Relaxed surfaces of ZrN (Fm-3m)

Miller indices refer to the conventional cell with roughly a = 4.6 Å. A slab's termination, or an adsorbate's site, needn't be the most stable one. Unless it was free, the lattice is the bulk crystal's, which may come from another functional.

A (310) slab (30 N and 30 Zr atoms), relaxed in r2SCAN:
60
Lattice="4.586 0 0 0 14.5023 0 0 0 25.8767" pbc="T T F"
N 2.293 0.209 7.542
Zr 0 0.202 7.664
N 0 2.202 8.246
N 0 9.566 8.209
Zr 2.293 9.57 8.332
Zr 2.293 2.212 8.431
N 2.293 4.389 8.906
N 2.293 11.552 8.928
Zr 0 11.557 9.042
Zr 0 4.302 9.111
Zr 2.293 13.699 9.563
N 0 13.818 9.633
N 0 6.449 9.699
Zr 2.293 6.406 9.738
Zr 0 8.591 10.225
N 2.293 8.688 10.333
N 2.293 1.406 10.434
Zr 0 1.444 10.469
N 0 10.869 11.103
Zr 2.293 10.875 11.129
N 0 3.629 11.179
Zr 2.293 3.621 11.181
N 2.293 5.828 11.807
Zr 0 13.089 11.8
Zr 0 5.797 11.925
N 2.293 13.053 11.871
N 0 7.999 12.48
Zr 2.293 8.011 12.5
N 0 0.713 12.604
Zr 2.293 0.734 12.6
Zr 0 10.143 13.277
N 2.293 10.164 13.273
Zr 0 2.866 13.377
N 2.293 2.878 13.397
Zr 2.293 5.08 13.952
N 0 12.326 14.006
N 0 5.049 14.07
Zr 2.293 12.29 14.077
Zr 0 0.002 14.748
N 2.293 7.248 14.698
Zr 0 7.255 14.695
N 2.293 0.008 14.773
Zr 2.293 9.432 15.408
N 0 9.47 15.443
N 0 2.189 15.544
Zr 2.293 2.285 15.651
Zr 0 4.47 16.139
N 2.293 4.428 16.177
N 2.293 11.561 16.244
Zr 0 11.68 16.313
Zr 2.293 6.574 16.765
Zr 2.293 13.822 16.834
N 0 13.827 16.949
N 0 6.488 16.971
Zr 0 8.665 17.446
Zr 0 1.307 17.545
N 2.293 8.674 17.63
N 2.293 1.311 17.667
Zr 2.293 10.674 18.212
N 0 10.668 18.335

A (310) slab (15 N and 15 Zr atoms), relaxed in r2SCAN:
30
Lattice="4.586 0 0 0 7.2511 0 0 0 25.1516" pbc="T T F"
N 2.293 0.181 7.522
Zr 0 0.201 7.637
N 0 2.203 8.186
Zr 2.293 2.188 8.393
N 2.293 4.328 8.957
Zr 0 4.255 9.054
Zr 2.293 6.421 9.537
N 0 6.511 9.623
Zr 0 1.437 10.403
N 2.293 1.437 10.416
N 0 3.63 11.151
Zr 2.293 3.644 11.192
Zr 0 5.839 11.805
N 2.293 5.828 11.79
N 0 0.725 12.576
Zr 2.293 0.725 12.576
Zr 0 2.862 13.347
N 2.293 2.873 13.361
N 0 5.071 14
Zr 2.293 5.057 13.96
Zr 0 0.013 14.748
N 2.293 0.013 14.736
N 0 2.19 15.529
Zr 2.293 2.281 15.615
Zr 0 4.446 16.098
N 2.293 4.373 16.194
Zr 2.293 6.513 16.759
N 0 6.498 16.966
Zr 0 1.25 17.515
N 2.293 1.27 17.629

A (511) slab (30 N and 30 Zr atoms), relaxed in r2SCAN:
60
Lattice="6.4856 0 0 -1.6214 8.425 0 0 0 28.2387" pbc="T T F"
N 3.24 0.954 7.662
Zr 1.677 2.246 8.069
Zr 4.809 2.246 8.072
N -0.001 3.81 8.373
N 3.241 3.791 8.396
Zr 1.602 5.276 8.975
Zr 4.88 5.28 8.969
N -0.006 6.831 9.254
N 3.246 6.829 9.276
Zr 1.622 8.354 9.509
Zr 4.864 8.325 9.719
N 4.851 1.543 10.089
N 1.635 1.551 10.091
Zr -0.006 3.108 10.631
Zr 3.249 3.107 10.64
N 1.623 4.687 11.026
N 4.861 4.702 11.021
Zr 0.006 6.253 11.527
Zr 3.235 6.257 11.522
N 1.622 7.817 11.858
N 4.864 7.812 11.902
Zr 1.624 0.938 12.311
Zr 4.86 0.94 12.304
N 0.005 2.478 12.839
N 3.239 2.481 12.851
Zr 1.616 4.071 13.206
Zr 4.87 4.062 13.213
N 0.001 5.603 13.734
N 3.241 5.603 13.727
Zr 1.621 7.177 14.119
Zr 4.864 7.177 14.119
N 1.623 0.326 14.512
N 4.863 0.326 14.505
Zr -0.006 1.866 15.026
Zr 3.248 1.857 15.033
N 1.625 3.448 15.388
N 4.86 3.451 15.4
Zr 0.004 4.989 15.935
Zr 3.24 4.99 15.928
N 4.864 6.542 16.337
N 1.621 6.537 16.381
Zr 0.008 8.097 16.717
Zr 3.236 8.1 16.711
N 0.003 1.227 17.218
N 3.241 1.242 17.213
Zr 1.615 2.822 17.599
Zr 4.87 2.82 17.608
N 0.014 4.386 18.149
N 3.229 4.378 18.148
Zr 4.864 6.029 18.52
Zr 1.621 6 18.73
N -0.003 7.525 18.962
N 3.249 7.523 18.985
Zr -0.016 0.648 19.27
Zr 3.262 0.652 19.263
N 1.623 2.138 19.843
N 4.865 2.119 19.865
Zr 0.055 3.683 20.167
Zr 3.188 3.683 20.17
N 1.625 4.975 20.577

A (110) slab (20 N and 20 Zr atoms), relaxed in r2SCAN:
40
Lattice="4.586 0 0 0 6.4856 0 0 0 31.214" pbc="T T F"
N 2.293 0 7.603
Zr 0 0 7.736
N 0 1.552 9.105
N 0 4.934 9.105
Zr 2.293 1.564 9.159
Zr 2.293 4.921 9.159
Zr 0 3.243 10.594
N 2.293 0 10.733
Zr 0 0 10.845
N 2.293 3.243 10.771
Zr 2.293 1.629 12.365
N 0 1.663 12.361
N 0 4.823 12.361
Zr 2.293 4.857 12.365
Zr 0 0 14.019
N 2.293 0 13.978
Zr 0 3.243 13.978
N 2.293 3.243 13.977
N 0 1.642 15.607
Zr 2.293 1.613 15.607
N 0 4.843 15.607
Zr 2.293 4.873 15.607
Zr 0 0 17.195
N 2.293 0 17.236
Zr 0 3.243 17.236
N 2.293 3.243 17.237
Zr 2.293 1.629 18.849
Zr 2.293 4.857 18.849
N 0 1.663 18.853
N 0 4.823 18.853
Zr 0 0 20.369
N 2.293 3.243 20.443
N 2.293 0 20.481
Zr 0 3.243 20.62
N 0 1.552 22.109
Zr 2.293 1.564 22.055
N 0 4.934 22.109
Zr 2.293 4.921 22.055
Zr 0 0 23.478
N 2.293 0 23.611

A (511) slab (30 N and 30 Zr atoms), relaxed in r2SCAN:
60
Lattice="6.4856 0 0 -1.6214 8.425 0 0 0 28.2387" pbc="T T F"
Zr 0.001 0.344 7.637
N 1.498 1.679 8.007
N 4.988 1.683 8.007
Zr 3.247 3.04 8.503
Zr 0.002 3.238 8.586
N 4.833 4.647 8.847
N 1.649 4.693 8.783
Zr 0.021 6.216 9.325
Zr 3.229 6.159 9.297
N 4.857 7.828 9.592
N 1.629 7.752 9.747
Zr 1.667 0.869 10.128
Zr 4.817 0.87 10.125
N -0.005 2.497 10.582
N 3.247 2.49 10.56
Zr 1.624 4.062 11.074
Zr 4.864 4.063 11.095
N -0.009 5.645 11.436
N 3.255 5.648 11.419
Zr 4.867 7.225 11.829
Zr 1.621 7.158 11.968
N 1.623 0.303 12.381
N 4.863 0.302 12.379
Zr 3.237 1.872 12.745
Zr 0.005 1.893 12.78
N 1.623 3.415 13.299
N 4.862 3.414 13.286
Zr 3.247 4.993 13.646
Zr -0.005 5.001 13.655
N 1.621 6.553 14.119
N 4.864 6.553 14.119
Zr -0.004 8.113 14.593
Zr 3.247 8.104 14.583
N 3.241 1.266 14.939
N 0.002 1.267 14.952
Zr 1.628 2.808 15.494
Zr 4.859 2.787 15.458
N 0.001 4.379 15.859
N 3.241 4.378 15.857
Zr 1.622 5.947 16.271
Zr 4.862 5.881 16.41
N -0.012 7.458 16.819
N 3.251 7.46 16.803
Zr 0 0.618 17.144
Zr 3.241 0.618 17.165
N 1.617 2.191 17.679
N 4.869 2.184 17.657
Zr 0.047 3.811 18.114
Zr 3.197 3.812 18.11
N 1.613 5.354 18.491
N 4.871 5.278 18.647
Zr 0.014 6.947 18.942
Zr 3.222 6.889 18.914
N 0.031 0.033 19.391
N 1.594 8.413 19.456
Zr 4.862 1.443 19.652
Zr 1.617 1.641 19.735
N -0.124 2.998 20.232
N 3.366 3.001 20.231
Zr 4.863 4.337 20.601

A (210) slab (15 N and 15 Zr atoms), relaxed in r2SCAN:
30
Lattice="4.586 0 0 -2.293 5.1273 0 0 0 29.3565" pbc="T T F"
N 2.293 0.101 7.547
Zr 0 0.088 7.663
N 0 1.965 8.538
Zr 2.293 1.97 8.619
Zr 0 3.993 9.431
N 2.293 4.122 9.524
Zr 0 0.994 10.623
N 2.293 1.007 10.566
N 0 3.076 11.579
Zr 2.293 3.121 11.573
Zr 0 5.123 12.646
N 2.293 5.119 12.659
Zr 0 2.041 13.646
N 2.293 2.072 13.635
N 0 4.102 14.678
Zr 2.293 4.102 14.678
N 0 1.004 15.721
Zr 2.293 1.035 15.71
Zr 0 3.08 16.711
N 2.293 3.085 16.698
N 2.293 0 17.777
Zr 2.293 5.083 17.783
Zr 2.293 2.083 18.733
N 0 2.07 18.79
N 2.293 4.082 19.832
Zr 0 4.211 19.925
Zr 0 1.107 20.737
N 2.293 1.111 20.819
Zr 2.293 2.988 21.694
N 0 2.975 21.81
